Relaxed structures from a DFT study of the reaction Si-O + HCl → Si-Cl + H-O of one molecule with one Si-O bond in organosilicate glass (SiCOH) with one methyl group to three Si (modelled as Si30C10O55H30)

They can include metastable forms, forms that only their symmetry keeps from distorting, and reference structures, such as a clean host or a free molecule. Many lattices were held, and may come from another functional. Learned potentials proposed many of the starting structures, and made any amorphous part.

A cell of the film with the gas or its products, at a minimum along the reaction's path (10 C, 1 Cl, 31 H, 55 O and 30 Si atoms), relaxed in r2SCAN+rVV10:
127
Lattice="11.9381 -0.1924 -0.2767 -0.1928 12.2302 -0.2485 -0.2786 -0.251 11.684" pbc="T T T"
Si 3.513 7.694 -0.198
C 9.091 9.738 -0.209
O 2.957 9.213 -0.105
O 5.78 3.109 -0.019
O 1.245 11.168 -0.016
O 3.345 4.184 0.068
O 0.751 4.574 0.09
O 2.354 6.637 0.174
H 0.009 1.598 0.34
Si 4.218 2.839 0.316
Si 7.395 10.251 0.256
Si 2.164 5.104 0.7
O 10.302 5.08 0.679
H 9.727 9.748 0.679
O 7.713 4.676 0.831
O 4.755 7.452 0.788
O 7.397 11.671 1.072
H 1.468 2.072 1.213
C 0.568 1.455 1.268
O 6.753 9.138 1.252
Si 0.828 11.939 1.344
H 11.655 7.732 1.612
H 9.456 2.204 1.733
Si 9.097 4.647 1.682
O 11.53 10.906 1.72
O 4.125 2.509 1.923
Si 5.736 8.067 1.891
H -0.035 1.835 2.098
H 1.365 8.472 2.252
C 9.434 3.019 2.464
C 2.155 5.04 2.539
O 6.569 6.855 2.528
O 2.032 11.905 2.467
O 6.461 1.476 2.557
O 5.256 11.321 2.636
Si 6.836 -0.084 2.659
C 0.35 8.381 2.658
H 2.02 4.014 2.897
H 3.101 5.417 2.947
H 1.345 5.654 2.943
O 8.944 5.776 2.852
Si 11.629 9.816 2.928
H 10.398 3.038 2.985
Si 5.219 2.361 3.094
O 4.837 8.752 3.053
H 8.664 2.775 3.202
O 5.833 3.796 3.533
H 0.4 7.703 3.518
O 10.116 9.669 3.472
Si 7.736 6.557 3.593
Si 4.819 10.207 3.74
O 7.581 11.903 3.714
Si 2.057 11.461 4.035
O 8.286 7.927 4.222
O 3.344 10.511 4.291
O 0.684 10.66 4.346
O 4.561 1.704 4.419
Si 9.35 9.024 4.727
O 7.096 5.693 4.806
O 5.918 10.261 4.941
Si 6.222 4.359 4.999
H 10.222 5.251 5.127
Si 7.284 11.138 5.11
O 2.387 0.518 5.27
O 8.53 10.194 5.481
Si 3.694 1.346 5.738
O 10.432 8.367 5.709
O 7.148 3.239 5.774
O 4.847 4.668 5.812
Cl 11.081 1.262 6.127
C 10.152 5.536 6.182
O 3.268 2.69 6.534
H 9.093 5.609 6.451
Si 11.022 7.112 6.535
O 0.687 7.154 6.452
O 7.242 -0.036 6.556
O 4.601 0.419 6.711
H 10.131 1.883 6.749
H 10.594 4.727 6.777
O 2.376 5.133 6.849
Si 3.703 4.207 6.88
H 7.38 9.076 7.299
Si 7.345 3.106 7.384
Si 1.85 6.564 7.416
Si 6.009 0.43 7.506
O 3.145 7.547 7.471
O 6.332 1.961 7.941
O 8.84 2.761 7.936
O 6.973 4.568 7.955
O 10.893 7.504 8.117
O 5.578 6.728 8.289
C 7.591 9.427 8.312
H 2.15 9.726 8.323
H 8.455 10.094 8.263
O 4.373 4.357 8.361
O 5.744 11.687 8.536
Si 4.32 7.718 8.575
O 4.8 9.244 8.595
Si 5.723 5.188 8.766
H 1.136 11.093 8.783
O 1.182 6.464 8.908
H 7.877 8.545 8.895
Si 6.072 10.165 9.037
C 1.974 10.463 9.111
H 2.86 11.097 9.177
H 8.706 0.184 9.449
H 10.45 0.495 9.41
Si 9.126 2.567 9.57
Si -0.074 7.256 9.616
C 9.507 0.799 9.876
H 3.606 1.432 9.906
O 10.322 3.556 10.028
O 3.738 7.202 9.981
O 7.764 2.991 10.344
O 6.06 5.043 10.337
O 11.06 6.075 10.32
O 0.363 8.57 10.445
Si 1.498 9.718 10.723
H 9.275 10.148 10.737
O 6.134 10.194 10.658
H 9.555 0.582 10.948
H 2.322 0.969 11.03
C 3.388 1.19 10.953
Si 10.951 4.644 11.056
H 8.814 8.47 11.067
H 3.951 0.285 11.21
Si 6.693 3.831 11.223

A cell of the film with the gas or its products, at a minimum along the reaction's path (10 C, 1 Cl, 31 H, 55 O and 30 Si atoms), relaxed in r2SCAN+rVV10:
127
Lattice="11.9381 -0.1924 -0.2767 -0.1928 12.2302 -0.2485 -0.2786 -0.251 11.684" pbc="T T T"
Si 11.242 5.009 -0.249
O 3.172 9.143 -0.244
C 9.052 9.928 -0.189
O 5.706 3.31 0.017
O 3.169 4.081 -0.035
O 2.527 6.618 0.068
Si 7.302 10.352 0.147
O 1.489 11.121 0.113
Si 4.168 2.823 0.161
H 0.07 1.449 0.386
O 0.734 4.8 0.625
O 4.964 7.352 0.645
O 7.663 4.92 0.744
H 9.666 10.127 0.693
Si 2.3 5.177 0.793
O 10.242 5.436 0.947
O 7.112 11.818 0.863
O 6.711 9.268 1.207
C 0.577 1.323 1.344
H 1.463 1.966 1.344
H 9.494 2.346 1.267
Si 0.902 11.831 1.445
O 3.991 2.309 1.709
Si 8.975 4.736 1.699
O 11.628 10.696 1.744
H 0.124 7.767 1.834
Si 5.756 8.121 1.805
H 11.85 1.495 1.856
C 9.324 2.986 2.136
H 1.695 8.423 2.348
Si 6.679 -0.042 2.551
O 6.33 1.528 2.631
C 2.707 5.257 2.577
O 6.643 7.067 2.609
O 5.111 11.369 2.604
O 2.031 11.857 2.634
H 8.491 2.567 2.706
H 3.741 5.572 2.733
C 0.661 8.24 2.663
H 10.218 2.944 2.768
O 4.656 8.772 2.808
Si 4.971 2.337 2.985
H 2.57 4.287 3.064
O 8.724 5.558 3.075
H 2.056 5.979 3.076
Si -0.183 9.772 3.21
O 5.406 3.866 3.341
O 10.246 9.225 3.409
H 0.686 7.539 3.505
O 7.549 11.814 3.472
Si 4.756 10.155 3.63
Si 7.611 6.503 3.751
Si 2.043 11.345 4.177
O 4.218 1.698 4.261
O 3.365 10.422 4.383
O 0.686 10.489 4.419
O 8.361 7.691 4.53
O 5.996 10.051 4.685
Si 5.65 4.447 4.833
O 6.704 5.665 4.802
Si 9.433 8.874 4.755
Si 7.306 11.01 4.857
O 8.62 10.179 5.226
H 10.146 5.38 5.355
O 2.351 0.357 5.467
O 4.255 4.9 5.536
Si 3.619 1.339 5.718
Cl 8.911 2.626 5.678
O 6.183 3.202 5.725
O 10.475 8.477 5.91
O 7.228 -0.212 6.319
C 10.067 5.682 6.404
O 3.127 2.672 6.49
O 4.708 0.563 6.627
O 0.66 7.156 6.625
H 9.008 5.799 6.652
Si 11.016 7.205 6.744
Si 3.53 4.203 6.823
Si 7.309 3.033 6.905
H 10.454 4.863 7.018
O 2.17 5.007 7.168
H 7.552 9.038 7.194
Si 6.139 0.373 7.35
O 3.194 7.399 7.415
Si 1.823 6.542 7.567
O 7.199 4.437 7.718
O 6.76 1.801 7.811
H 9.978 2.559 7.865
O 5.713 6.615 8.024
O 4.555 4.251 8.093
C 7.717 9.421 8.204
H 8.536 10.144 8.159
O 10.938 7.601 8.329
O 9.239 2.844 8.415
Si 4.465 7.593 8.406
O 4.918 9.13 8.365
H 2.073 9.561 8.37
O 5.8 11.611 8.362
Si 5.914 5.072 8.491
H 8.047 8.574 8.815
H 1.053 10.936 8.795
Si 6.136 10.093 8.865
O 1.252 6.597 9.092
C 1.915 10.342 9.12
H 2.796 10.989 9.104
H 3.618 1.596 9.625
H 8.689 0.186 9.793
Si -0.043 7.287 9.817
H 10.452 0.352 9.891
O 3.981 7.1 9.858
Si 9.235 2.51 10.023
O 6.187 4.983 10.077
C 9.504 0.714 10.303
O 11.098 6.005 10.417
O 7.761 2.909 10.532
O 6.111 10.109 10.488
C 3.521 1.231 10.654
O 10.371 3.442 10.705
O 0.383 8.554 10.725
H 9.207 10.228 10.656
H 4.226 0.402 10.787
H 2.508 0.842 10.786
Si 1.596 9.659 10.799
Si 6.681 3.912 11.191
Si 3.438 7.371 11.344
H 8.853 8.607 11.27
H 9.462 0.44 11.361

A cell of the film after the reaction (10 C, 1 Cl, 31 H, 55 O and 30 Si atoms), relaxed in r2SCAN+rVV10:
127
Lattice="11.9381 -0.1924 -0.2767 -0.1928 12.2302 -0.2485 -0.2786 -0.251 11.684" pbc="T T T"
Si 11.252 4.996 -0.253
O 3.168 9.156 -0.254
C 9.05 9.932 -0.19
O 5.718 3.268 -0.02
O 3.202 4.113 -0.022
Si 4.169 2.826 0.149
O 2.524 6.636 0.088
O 1.469 11.126 0.102
Si 7.303 10.364 0.154
H 0.07 1.472 0.411
O 0.747 4.796 0.622
O 4.967 7.372 0.641
O 7.656 4.888 0.748
H 9.669 10.133 0.688
Si 2.308 5.19 0.804
O 10.238 5.414 0.935
O 7.122 11.828 0.876
O 6.716 9.282 1.218
H 9.519 2.332 1.272
C 0.586 1.331 1.362
H 1.477 1.966 1.362
Si 0.901 11.832 1.444
O 4 2.308 1.696
Si 8.975 4.716 1.696
O 11.625 10.702 1.746
H 0.126 7.775 1.827
Si 5.761 8.13 1.806
C 9.333 2.971 2.14
H -0.069 1.691 2.162
H 1.696 8.418 2.358
Si 6.686 -0.035 2.563
O 6.334 1.535 2.641
C 2.691 5.263 2.594
O 6.649 7.069 2.599
O 5.119 11.375 2.617
O 2.038 11.842 2.626
H 8.499 2.545 2.702
C 0.658 8.241 2.663
H 10.222 2.939 2.78
H 3.713 5.602 2.77
O 4.663 8.775 2.815
Si 4.971 2.342 2.978
H 2.569 4.285 3.07
O 8.721 5.546 3.066
H 2.014 5.961 3.09
Si -0.182 9.776 3.209
O 5.398 3.875 3.332
O 10.248 9.229 3.41
H 0.671 7.538 3.503
O 7.554 11.82 3.487
Si 4.762 10.158 3.638
Si 7.614 6.499 3.742
Si 2.047 11.344 4.173
O 4.21 1.709 4.253
O 3.368 10.423 4.389
O 0.689 10.491 4.419
O 8.369 7.684 4.521
O 6 10.052 4.696
Si 5.644 4.454 4.825
O 6.7 5.669 4.794
Si 9.437 8.869 4.754
Si 7.311 11.008 4.868
O 8.622 10.171 5.23
H 10.16 5.374 5.345
O 2.351 0.362 5.457
O 4.25 4.904 5.532
Si 3.621 1.343 5.711
Cl 8.901 2.624 5.668
O 6.173 3.206 5.717
O 10.478 8.47 5.909
O 7.236 -0.218 6.334
C 10.072 5.675 6.393
O 3.132 2.672 6.491
O 4.714 0.561 6.612
H 9.011 5.797 6.63
O 0.665 7.153 6.628
Si 11.019 7.197 6.742
Si 3.532 4.204 6.822
Si 7.299 3.035 6.894
H 10.447 4.853 7.011
O 2.171 5.004 7.172
H 7.561 9.077 7.199
Si 6.137 0.374 7.351
O 3.201 7.395 7.418
Si 1.828 6.54 7.571
O 7.203 4.437 7.71
O 6.755 1.806 7.806
H 9.988 2.523 7.852
O 5.721 6.618 8.037
O 4.56 4.256 8.089
C 7.712 9.432 8.222
H 8.54 10.146 8.211
O 10.937 7.589 8.328
O 9.262 2.831 8.407
Si 4.467 7.592 8.415
O 4.915 9.131 8.381
H 2.058 9.562 8.361
O 5.786 11.618 8.366
Si 5.921 5.071 8.492
H 8.021 8.566 8.816
H 1.031 10.932 8.788
Si 6.129 10.103 8.877
O 1.258 6.597 9.095
C 1.898 10.343 9.111
H 2.775 10.996 9.091
H 3.579 1.616 9.612
H 8.721 0.169 9.773
Si -0.042 7.282 9.817
H 10.482 0.342 9.896
O 3.974 7.095 9.863
Si 9.259 2.496 10.013
O 6.199 4.97 10.075
C 9.527 0.7 10.294
O 11.105 5.997 10.418
O 7.787 2.902 10.524
O 6.105 10.127 10.5
C 3.47 1.252 10.64
O 10.397 3.425 10.695
O 0.378 8.552 10.724
H 9.205 10.223 10.651
H 4.144 0.397 10.769
H 2.443 0.9 10.773
Si 1.585 9.664 10.792
Si 6.691 3.888 11.18
Si 3.435 7.383 11.347
H 8.845 8.608 11.277
H 9.47 0.426 11.351

A cell of the film after the gas was taken out (10 C, 30 H, 55 O and 30 Si atoms), relaxed in r2SCAN+rVV10:
125
Lattice="11.9381 -0.1924 -0.2767 -0.1928 12.2302 -0.2485 -0.2786 -0.251 11.684" pbc="T T T"
Si 3.541 7.693 -0.202
C 9.103 9.759 -0.234
O 2.995 9.215 -0.084
O 5.786 3.124 0.024
O 1.269 11.163 -0.014
O 3.335 4.169 0.072
O 0.749 4.599 0.129
O 2.388 6.637 0.189
Si 7.401 10.25 0.231
H 0.016 1.571 0.308
Si 4.222 2.837 0.335
Si 2.177 5.109 0.718
O 10.298 5.124 0.697
O 4.812 7.44 0.744
H 9.739 9.772 0.653
O 7.698 4.747 0.829
O 7.379 11.681 1.029
C 0.553 1.44 1.25
H 1.444 2.071 1.216
O 6.782 9.143 1.25
Si 0.832 11.931 1.34
H 11.717 7.704 1.605
H 9.427 2.237 1.654
Si 9.082 4.68 1.679
O 11.54 10.882 1.71
O 4.112 2.512 1.943
Si 5.756 8.071 1.872
H -0.078 1.815 2.061
H 1.413 8.468 2.269
C 9.4 3.027 2.414
O 6.452 1.478 2.542
O 2.03 11.912 2.468
Si 6.825 -0.082 2.624
C 2.19 5.044 2.557
O 6.578 6.878 2.554
O 5.246 11.324 2.606
C 0.393 8.365 2.659
H 10.361 3.027 2.941
H 2.052 4.019 2.915
O 8.941 5.779 2.879
Si 11.645 9.791 2.917
H 3.143 5.412 2.955
H 1.39 5.664 2.972
O 4.814 8.757 3
Si 5.217 2.358 3.103
H 8.621 2.761 3.134
O 5.838 3.788 3.546
H 0.439 7.692 3.523
O 10.129 9.627 3.454
Si 7.734 6.562 3.622
Si 4.815 10.204 3.704
O 7.579 11.899 3.673
Si 2.058 11.456 4.031
O 8.292 7.919 4.272
O 3.349 10.509 4.279
O 0.689 10.648 4.339
O 4.572 1.688 4.428
Si 9.361 9.03 4.731
O 7.083 5.694 4.824
O 5.929 10.239 4.893
Si 6.222 4.35 5.014
Si 7.279 11.138 5.071
H 10.136 5.291 5.19
O 2.387 0.507 5.273
O 8.546 10.225 5.451
Si 3.693 1.335 5.742
O 10.445 8.41 5.737
O 7.155 3.238 5.786
O 4.839 4.654 5.815
C 10.087 5.593 6.241
O 7.222 -0.038 6.513
O 3.252 2.68 6.528
H 9.034 5.711 6.518
O 0.666 7.14 6.452
Si 11.012 7.144 6.562
O 4.59 0.414 6.727
H 10.498 4.776 6.845
O 2.36 5.122 6.836
Si 3.689 4.197 6.876
H 7.385 9.052 7.263
Si 7.36 3.101 7.397
Si 1.835 6.551 7.407
Si 6.015 0.423 7.496
O 3.128 7.538 7.45
O 6.345 1.946 7.941
O 8.841 2.785 7.973
O 6.95 4.559 7.959
O 10.919 7.554 8.141
H 8.461 10.059 8.239
O 5.557 6.713 8.275
C 7.595 9.394 8.279
H 2.164 9.707 8.332
O 4.346 4.346 8.361
O 5.771 11.667 8.518
Si 4.306 7.713 8.551
O 4.801 9.235 8.555
Si 5.698 5.175 8.763
H 1.143 11.065 8.8
O 1.177 6.447 8.903
H 7.876 8.507 8.856
Si 6.08 10.138 9.008
C 1.991 10.445 9.119
H 2.871 11.088 9.174
H 8.666 0.2 9.489
H 10.415 0.486 9.465
Si 9.116 2.58 9.591
Si -0.057 7.256 9.629
C 9.471 0.808 9.917
H 3.645 1.42 9.924
O 3.716 7.217 9.96
O 10.326 3.548 10.074
O 6.018 5.042 10.338
O 11.059 6.074 10.316
O 7.761 3.018 10.377
O 0.405 8.548 10.478
O 6.137 10.152 10.63
Si 1.531 9.707 10.739
H 9.278 10.178 10.714
H 9.506 0.599 10.992
H 2.355 0.947 11.038
C 3.419 1.179 10.97
H 8.837 8.493 11.037
Si 10.95 4.656 11.078
H 3.988 0.28 11.234
Si 6.68 3.858 11.238

A cell of the film with the gas or its products, at a minimum along the reaction's path (10 C, 1 Cl, 31 H, 55 O and 30 Si atoms), relaxed in r2SCAN+rVV10:
127
Lattice="11.9381 -0.1924 -0.2767 -0.1928 12.2302 -0.2485 -0.2786 -0.251 11.684" pbc="T T T"
Si 3.541 7.655 -0.176
C 9.119 9.713 -0.2
O 2.988 9.175 -0.078
O 5.795 3.067 0.008
O 1.271 11.127 0.007
O 3.357 4.138 0.09
O 0.766 4.546 0.119
O 2.387 6.598 0.207
H 0.072 1.553 0.316
Si 4.232 2.796 0.341
Si 7.419 10.214 0.266
O 10.313 5.047 0.703
Si 2.184 5.065 0.727
H 9.755 9.724 0.688
O 4.796 7.415 0.793
O 7.724 4.643 0.856
O 7.41 11.638 1.074
C 0.579 1.412 1.274
H 1.472 2.041 1.274
O 6.79 9.101 1.272
Si 0.845 11.899 1.363
H 11.708 7.692 1.617
H 9.476 2.167 1.736
Si 9.11 4.609 1.705
O 11.549 10.861 1.737
Si 5.767 8.032 1.905
O 4.138 2.47 1.95
H -0.076 1.78 2.07
H 1.409 8.436 2.29
C 9.446 2.976 2.475
O 2.046 11.872 2.488
O 6.477 1.441 2.572
C 2.178 4.991 2.566
O 6.593 6.822 2.554
O 5.272 11.286 2.644
Si 6.852 -0.12 2.666
C 0.387 8.34 2.676
H 2.016 3.967 2.918
O 8.96 5.731 2.883
Si 11.653 9.769 2.944
H 10.406 2.992 3.003
H 3.135 5.339 2.973
H 1.386 5.624 2.977
Si 5.235 2.321 3.118
O 4.857 8.718 3.058
H 8.672 2.721 3.206
H 0.423 7.659 3.535
O 10.139 9.612 3.486
O 5.847 3.756 3.558
Si 7.754 6.517 3.622
Si 4.839 10.172 3.748
O 7.602 11.864 3.716
Si 2.075 11.421 4.053
O 8.306 7.882 4.259
O 3.364 10.471 4.302
O 4.583 1.659 4.443
O 0.703 10.618 4.363
Si 9.371 8.985 4.749
O 7.107 5.654 4.832
O 5.94 10.227 4.947
Si 6.235 4.318 5.025
Si 7.306 11.106 5.116
H 10.208 5.214 5.184
O 2.406 0.474 5.292
O 8.55 10.161 5.49
O 10.453 8.338 5.738
Si 3.712 1.302 5.761
O 7.162 3.2 5.801
O 4.86 4.626 5.837
Cl 10.84 1.011 6.059
C 10.145 5.513 6.235
H 9.088 5.602 6.507
O 0.696 7.105 6.476
O 7.258 -0.067 6.561
O 3.283 2.645 6.556
Si 11.035 7.083 6.568
O 4.616 0.374 6.736
H 10.011 1.724 6.751
H 10.579 4.706 6.838
Si 3.716 4.163 6.904
O 2.387 5.086 6.873
H 7.395 9.022 7.302
Si 7.358 3.064 7.41
Si 1.861 6.518 7.438
Si 6.029 0.386 7.521
O 3.155 7.501 7.487
O 6.348 1.916 7.965
O 8.854 2.719 7.963
O 6.986 4.524 7.985
O 10.919 7.487 8.147
O 5.588 6.682 8.308
C 7.608 9.368 8.317
H 2.165 9.673 8.347
H 8.474 10.033 8.27
O 4.384 4.311 8.386
O 5.775 11.635 8.547
Si 4.331 7.675 8.59
O 4.816 9.199 8.605
Si 5.732 5.143 8.791
H 1.148 11.037 8.807
O 1.195 6.419 8.931
H 7.891 8.483 8.896
Si 6.094 10.111 9.046
C 1.99 10.413 9.132
H 2.874 11.051 9.191
H 10.453 0.45 9.424
H 8.708 0.147 9.492
Si 9.14 2.529 9.597
Si -0.053 7.218 9.644
C 9.519 0.76 9.904
H 3.624 1.384 9.933
O 3.746 7.163 9.996
O 10.338 3.515 10.057
O 11.07 6.037 10.339
O 7.778 2.956 10.37
O 6.066 5.001 10.363
O 0.392 8.521 10.485
O 6.157 10.137 10.667
H 9.297 10.131 10.748
Si 1.525 9.674 10.751
H 9.583 0.547 10.976
C 3.404 1.144 10.981
H 2.338 0.925 11.057
Si 10.965 4.608 11.081
H 8.849 8.447 11.071
H 3.965 0.238 11.24
Si 6.704 3.793 11.249

A cell of the film with the gas or its products, at a minimum along the reaction's path (10 C, 1 Cl, 31 H, 55 O and 30 Si atoms), relaxed in r2SCAN+rVV10:
127
Lattice="11.9381 -0.1924 -0.2767 -0.1928 12.2302 -0.2485 -0.2786 -0.251 11.684" pbc="T T T"
H 9.006 8.81 -0.252
O 3.061 9.115 -0.256
H 9.267 0.617 -0.062
O 6.007 3.166 -0.083
Si 11.413 4.804 -0.06
C 8.994 9.901 -0.134
O 3.546 4.208 0.033
Si 4.415 2.837 0.057
O 2.491 6.586 0.116
Si 7.26 10.439 0.146
O 1.292 11.006 0.132
O 0.966 4.54 0.586
O 8.006 4.757 0.594
H 11.635 1.205 0.661
O 4.865 7.381 0.749
H 9.616 10.143 0.733
Si 2.464 5.122 0.829
H 1.422 1.782 0.944
O 7.115 11.874 0.933
O 6.569 9.359 1.133
O 10.536 5.277 1.219
C 0.628 1.264 1.49
O 4.185 2.189 1.544
Si 0.869 11.737 1.515
H 9.291 2.143 1.596
Si 9.136 4.625 1.776
H 0.187 7.787 1.824
Si 5.756 8.164 1.818
O 11.573 10.68 1.885
C 9.361 2.901 2.381
H 1.749 8.455 2.351
H 0.518 1.767 2.456
O 6.801 7.141 2.46
C 2.683 5.245 2.643
O 2.076 11.654 2.627
Si 6.73 -0.039 2.656
C 0.723 8.235 2.667
O 5.168 11.369 2.739
O 6.394 1.529 2.802
Si 4.996 2.335 2.926
H 10.343 2.804 2.854
H 3.561 5.825 2.932
H 1.8 5.746 3.049
O 4.767 8.751 2.96
H 8.608 2.67 3.14
H 2.743 4.261 3.115
O 8.715 5.524 3.058
O 5.339 3.904 3.219
Si -0.153 9.716 3.301
H 0.773 7.5 3.476
O 10.316 9.094 3.54
O 7.637 11.76 3.522
Si 7.622 6.517 3.686
Si 4.83 10.149 3.764
O 4.092 1.789 4.144
Si 2.085 11.264 4.21
O 0.736 10.414 4.507
O 3.417 10.38 4.488
O 8.347 7.654 4.559
Si 5.59 4.484 4.713
O 6.593 5.737 4.665
O 6.059 10.079 4.831
Si 9.45 8.792 4.859
Si 7.4 11.007 4.938
H 10.204 5.34 5.186
O 8.69 10.139 5.302
O 2.364 0.346 5.415
O 6.191 3.228 5.542
O 4.225 4.883 5.5
Si 3.629 1.342 5.625
O 8.612 2.746 6.065
O 10.408 8.355 6.07
C 10.116 5.513 6.263
O 7.367 -0.166 6.373
O 4.801 0.532 6.391
O 3.193 2.633 6.5
H 9.054 5.555 6.519
H 9.359 2.45 6.601
O 0.649 7.097 6.71
Si 7.214 3.063 6.784
Si 3.546 4.181 6.812
H 10.542 4.645 6.772
Si 10.984 7.028 6.794
O 2.176 4.955 7.176
H 7.465 9.009 7.208
Si 6.15 0.4 7.272
O 3.18 7.356 7.5
O 7.176 4.454 7.629
Si 1.823 6.473 7.63
O 6.644 1.872 7.745
O 4.576 4.277 8.076
O 5.721 6.646 8.077
H 8.474 10.139 8.123
C 7.643 9.433 8.201
O 5.718 11.635 8.267
Cl 10.492 2.39 8.382
O 10.846 7.265 8.409
H 1.934 9.493 8.386
Si 5.942 5.086 8.477
Si 4.452 7.589 8.482
O 4.858 9.142 8.459
H 7.961 8.603 8.842
H 0.786 10.769 8.796
Si 6.079 10.152 8.851
C 1.693 10.256 9.134
H 2.513 10.981 9.13
O 1.263 6.473 9.159
H 3.718 1.871 9.444
H 8.675 0.042 9.916
Si -0.076 7.064 9.89
O 4.001 7.073 9.938
O 6.295 4.944 10.048
Si 9.462 2.298 10.183
O 7.977 2.933 10.17
C 3.614 1.413 10.435
H 10.345 0.024 10.516
H 4.241 0.515 10.461
O 11.161 5.741 10.529
O 6.116 10.306 10.465
C 9.376 0.521 10.611
H 2.57 1.109 10.561
H 9.187 10.083 10.666
O 0.271 8.388 10.759
Si 1.429 9.556 10.813
Si 6.93 3.831 11.045
O 10.402 3.202 11.114
Si 3.383 7.363 11.391

A cell of the film after the reaction (10 C, 1 Cl, 31 H, 55 O and 30 Si atoms), relaxed in r2SCAN+rVV10:
127
Lattice="11.9381 -0.1924 -0.2767 -0.1928 12.2302 -0.2485 -0.2786 -0.251 11.684" pbc="T T T"
C 9.521 0.96 -0.238
H 8.7 8.689 -0.222
O 3.032 9.041 -0.22
Si 4.331 2.739 -0.052
O 3.506 4.134 -0.105
H 10.467 0.462 -0.023
O 2.408 6.494 -0.013
C 8.756 9.745 0.07
Si 7.066 10.468 0.099
O 1.382 11.026 0.062
O 0.896 4.401 0.199
H 0.49 1.566 0.382
O 7.986 4.424 0.54
Si 2.345 4.997 0.63
H 9.04 1.254 0.694
O 6.053 9.421 0.803
O 10.511 5.038 0.92
O 4.675 7.228 0.912
O 6.952 11.857 0.948
H 9.195 9.786 1.073
C 0.86 1.329 1.381
Si 0.963 11.774 1.435
H 1.817 1.844 1.51
O 4.159 2.166 1.473
Si 9.151 4.549 1.68
H 0.158 7.811 1.789
Si 5.614 8.217 1.759
O 11.614 10.768 1.765
H 0.166 1.747 2.118
H 10.023 2.26 2.147
O 6.926 7.455 2.272
H 1.719 8.519 2.252
C 2.416 5.039 2.465
C 0.703 8.301 2.603
O 2.124 11.643 2.592
Si 6.641 -0.039 2.679
C 9.448 3.027 2.667
O 6.342 1.538 2.811
Si 4.958 2.379 2.85
H 1.491 5.501 2.827
H 3.258 5.625 2.839
O 8.743 5.692 2.755
O 5.09 11.389 2.825
H 2.472 4.036 2.9
H 8.509 2.584 3.013
O 4.761 8.762 3.023
O 5.332 3.944 3.092
Si -0.168 9.807 3.193
H 0.792 7.597 3.439
O 10.272 9.238 3.393
Si 7.673 6.661 3.454
O 7.599 11.729 3.476
H 10.011 3.312 3.564
Si 4.792 10.152 3.841
O 4.01 1.915 4.064
Si 2.071 11.288 4.184
O 6.59 5.869 4.36
O 8.426 7.681 4.441
O 0.686 10.486 4.435
O 3.361 10.364 4.543
Si 5.705 4.546 4.555
Si 9.486 8.855 4.743
O 6.037 10.11 4.894
Si 7.397 11.022 4.921
H 10.371 5.421 5.01
O 6.514 3.368 5.317
O 8.689 10.151 5.268
O 2.35 0.397 5.356
O 4.38 4.87 5.438
Si 3.611 1.401 5.537
O 10.521 8.411 5.884
C 10.273 5.57 6.09
O 4.835 0.568 6.184
O 7.415 -0.08 6.298
O 8.826 2.807 6.283
H 9.208 5.593 6.336
O 3.248 2.674 6.467
H 10.702 4.692 6.584
Si 11.103 7.105 6.637
O 0.781 7.208 6.602
Si 7.318 3.148 6.71
Si 3.629 4.228 6.737
H 9.364 2.258 6.873
O 2.263 5.037 7.034
Si 6.145 0.48 7.128
H 7.556 9.049 7.191
Si 1.911 6.537 7.546
O 3.286 7.396 7.527
O 6.568 1.979 7.57
O 7.207 4.535 7.55
O 4.611 4.34 8.033
H 8.497 10.295 8.032
C 7.693 9.563 8.145
O 5.656 11.698 8.093
O 5.804 6.692 8.15
O 10.911 7.35 8.243
H 2.009 9.48 8.33
Cl 9.981 1.068 8.516
Si 5.992 5.109 8.456
Si 4.528 7.625 8.546
O 4.924 9.179 8.51
Si 6.111 10.273 8.75
H 0.989 10.851 8.771
H 8.026 8.803 8.863
O 1.291 6.505 9.052
C 1.846 10.247 9.094
H 2.728 10.892 9.099
H 3.492 1.682 9.397
Si -0.054 7.129 9.752
O 7.87 2.707 10.027
O 6.351 4.859 10.012
O 4.079 7.093 10.001
Si 9.343 2.061 10.22
O 6.201 10.588 10.33
H 4.121 0.386 10.43
C 3.464 1.262 10.409
O 10.38 3.272 10.44
O 11.136 5.826 10.373
H 2.441 0.935 10.617
O 0.285 8.442 10.637
Si 1.49 9.554 10.76
Si 6.89 3.639 10.938
H 8.578 -0.019 10.97
H 9.167 9.998 11.073
Si 11.079 4.48 11.259
O 5.637 2.769 11.429
Si 3.332 7.282 11.414
